Relaxed structures from a DFT study of a vacancy of Ti in SrTiO3 (I4/mcm)

They can include metastable forms, forms that only their symmetry keeps from distorting, and reference structures, such as a clean host or a free molecule. Many lattices were held, and may come from another functional. Learned potentials proposed many of the starting structures, and made any amorphous part.

A supercell with the defect (78 O, 26 Sr and 25 Ti atoms, charge -1, net moment 1 μB), relaxed in HSE06:
129
Lattice="11.0356 -5.5178 0 8.2767 8.2767 3.913 -2.7588 2.759 11.7386" pbc="T T T"
O 2.842 2.67 1.754
Sr 8.266 0.007 1.927
Sr 5.42 2.741 1.92
O 8.426 -2.864 1.989
Sr 11.18 -2.721 1.989
O 11.017 -0.071 2.006
O 5.49 -0.044 1.973
Sr 2.786 0.187 2.046
Ti 8.332 -2.742 3.881
O 6.956 -1.513 3.863
O 12.761 -1.454 3.866
O 14.066 -1.269 3.907
Ti 5.549 0.065 3.886
Ti 10.984 0.15 3.928
O 1.284 1.248 3.898
O 7.074 1.195 3.926
O 12.491 1.252 3.898
Ti 8.168 2.827 3.884
Ti 13.775 2.802 3.878
O 6.608 3.897 3.894
O 12.303 3.974 3.891
Ti 5.595 5.636 3.892
Ti 11.029 5.584 3.9
O 7.006 6.69 3.884
O 9.624 -4.238 4.033
O 9.791 -1.475 3.981
O 4.112 -1.396 3.964
O 4.371 1.365 3.993
O 9.743 1.426 3.992
O 15.257 1.373 3.995
O 15.079 4.149 4.007
O 9.465 4.2 3.978
O 9.759 6.946 4.031
Sr 2.774 0.201 5.728
Sr 11.165 -2.752 5.827
O 11.148 -0.089 5.848
O 5.415 5.323 5.836
O 8.184 -2.832 5.901
O 5.625 -0.117 5.916
Sr 8.271 -0.013 5.886
Sr 5.424 2.725 5.898
O 8.186 2.741 5.891
O 13.715 2.707 5.91
Sr 11.026 2.803 5.896
Sr 16.555 2.813 5.879
O 11.086 5.402 5.915
Sr 8.326 5.546 5.905
Sr 13.813 5.552 5.866
O 8.182 8.231 5.858
Sr 13.755 0.062 5.987
O 2.733 2.713 6.071
O 9.582 1.27 7.737
Ti 8.298 -2.733 7.791
O 9.711 -1.52 7.751
Ti 5.515 0.02 7.8
O 4.098 1.224 7.82
O 15.117 1.269 7.812
Ti 2.756 2.791 7.817
Ti 8.264 2.79 7.78
Ti 13.801 2.817 7.795
O 9.681 4.033 7.834
O 15.203 4.048 7.773
Ti 5.502 5.519 7.794
Ti 11.049 5.577 7.792
O 6.82 6.804 7.788
O 9.615 6.783 7.783
Ti 8.279 8.321 7.783
O 6.972 -1.402 7.931
Ti 11.034 0.028 7.86
O 1.283 1.372 7.912
O 6.839 1.36 7.892
O 12.349 1.386 7.895
O 6.915 4.11 7.877
O 12.453 4.126 7.925
O 4.19 4.03 7.951
O 1.424 4.152 7.962
O 10.896 -0.052 9.714
Sr 5.525 8.276 9.75
O 8.379 -2.868 9.805
O 5.463 -0.062 9.827
Sr 2.764 0.006 9.773
Sr 8.277 0.028 9.761
O 8.298 2.714 9.804
O 13.907 2.737 9.808
Sr 0 2.773 9.757
Sr 5.516 2.752 9.783
Sr 11.026 2.773 9.757
Sr 2.777 5.525 9.769
O 5.501 5.509 9.822
Sr 8.27 5.517 9.754
O 10.969 5.486 9.812
Sr 13.817 5.537 9.754
O 8.314 8.138 9.821
O 2.843 2.585 9.868
O 12.5 1.269 11.594
O 1.314 3.984 11.618
Ti 8.317 -2.678 11.71
O 6.796 -1.579 11.67
O 9.536 -1.33 11.738
Ti 5.547 0.028 11.725
Ti 11.057 0.062 11.749
O 6.993 1.223 11.732
O 9.724 1.445 11.738
Ti 2.749 2.782 11.706
Ti 8.281 2.79 11.705
Ti 13.789 2.79 11.69
O 6.806 3.991 11.75
O 12.343 4.01 11.703
Ti 5.509 5.547 11.715
Ti 11.035 5.589 11.675
O 12.492 6.757 11.742
Ti 8.282 8.302 11.691
O 6.823 9.5 11.694
O 1.464 1.21 11.773
O 4.062 4.151 11.782
O 9.561 4.176 11.79
O 6.958 6.754 11.786
O 4.2 6.902 11.82
O 9.722 6.909 11.844
O 4.249 1.367 11.859
O 15.09 4.123 11.865
Sr 11.003 2.842 13.569
Sr 13.789 5.557 13.649
Sr 5.565 8.284 13.623
O 5.538 5.46 13.746
O 11.105 5.46 13.731
Sr 8.265 5.559 13.669
O 13.611 2.61 13.773
O 8.2 8.24 13.754
